Relaxed structures from a DFT study of a 6-layer stack of WSe2 in AbA BcB AbA BcB AbA BcB stacking; sites lettered from the bottom, anions in capitals

They can include metastable forms, forms that only their symmetry keeps from distorting, and reference structures, such as a clean host or a free molecule. Many lattices were held, and may come from another functional.

A free-standing sheet (12 Se and 6 W atoms), relaxed in r2SCAN+rVV10:
18
Lattice="2.8606 -1.6516 0 2.8606 1.6516 0 0 0 51" pbc="T T F"
Se 0 0 7.325
W 1.907 0 8.991
Se 0 0 10.66
Se 1.907 0 13.933
W 3.814 0 15.601
Se 1.907 0 17.268
Se 0 0 20.532
W 1.907 0 22.2
Se 0 0 23.868
Se 1.907 0 27.132
W 3.814 0 28.799
Se 1.907 0 30.466
Se 0 0 33.731
W 1.907 0 35.399
Se 0 0 37.066
Se 1.907 0 40.342
W 3.814 0 42.01
Se 1.907 0 43.677

A free-standing sheet (12 Se and 6 W atoms), relaxed in rev-vdW-DF2:
18
Lattice="2.857 -1.6495 0 2.857 1.6495 0 0 0 51" pbc="T T F"
Se 0 0 7.415
W 1.905 0 9.101
Se 0 0 10.79
Se 1.905 0 13.973
W 3.809 0 15.66
Se 1.905 0 17.348
Se 0 0 20.531
W 1.905 0 22.219
Se 0 0 23.908
Se 1.905 0 27.092
W 3.809 0 28.78
Se 1.905 0 30.468
Se 0 0 33.651
W 1.905 0 35.339
Se 0 0 37.027
Se 1.905 0 40.212
W 3.809 0 41.899
Se 1.905 0 43.586

A free-standing sheet (12 Se and 6 W atoms), relaxed in optB86b-vdW:
18
Lattice="2.855 -1.6483 0 2.855 1.6483 0 0 0 51" pbc="T T F"
Se 0 0 7.385
W 1.903 0 9.072
Se 0 0 10.761
Se 1.903 0 13.955
W 3.807 0 15.643
Se 1.903 0 17.331
Se 0 0 20.525
W 1.903 0 22.214
Se 0 0 23.903
Se 1.903 0 27.097
W 3.807 0 28.785
Se 1.903 0 30.474
Se 0 0 33.667
W 1.903 0 35.356
Se 0 0 37.045
Se 1.903 0 40.241
W 3.807 0 41.929
Se 1.903 0 43.616

A free-standing sheet (12 Se and 6 W atoms), relaxed in LDA:
18
Lattice="2.8167 -1.6262 0 2.8167 1.6262 0 0 0 51" pbc="T T F"
Se 0 0 7.757
W 1.878 0 9.427
Se 0 0 11.101
Se 1.878 0 14.177
W 3.756 0 15.85
Se 1.878 0 17.522
Se 0 0 20.609
W 1.878 0 22.282
Se 0 0 23.955
Se 1.878 0 27.045
W 3.756 0 28.717
Se 1.878 0 30.389
Se 0 0 33.476
W 1.878 0 35.149
Se 0 0 36.822
Se 1.878 0 39.901
W 3.756 0 41.573
Se 1.878 0 43.244
